Relaxed crystal structures

Ba3Bi2Te2S4 (R-3m), relaxed in r2SCAN+rVV10:
{"group": "R-3m", "cell": {"a": 4.407, "c": 63.344}, "sites": [["Ba", "3a", 0, 0, 0], ["Ba", "6c", 0, 0, 0.2737], ["Bi", "6c", 0, 0, 0.4491], ["Te", "6c", 0, 0, 0.1908], ["S", "6c", 0, 0, 0.0885], ["S", "6c", 0, 0, 0.3631]]}

Pb2Bi2O4Te (I41/amd), relaxed in r2SCAN+rVV10:
{"group": "I4_1/amd", "origin": 1, "cell": {"a": 5.609, "c": 27.463}, "sites": [["Te", "4a", 0, 0, 0], ["Bi", "8e", 0, 0, 0.1647], ["Pb", "8e", 0, 0, 0.3254], ["O", "16f", 0.2439, 0.25, 0.125]]}

Sr2Bi2O4Te (I41/amd), relaxed in r2SCAN+rVV10:
{"group": "I4_1/amd", "origin": 1, "cell": {"a": 5.69, "c": 27.655}, "sites": [["Te", "4a", 0, 0, 0], ["Bi", "8e", 0, 0, 0.1615], ["Sr", "8e", 0, 0, 0.3264], ["O", "16f", 0.2392, 0.25, 0.125]]}
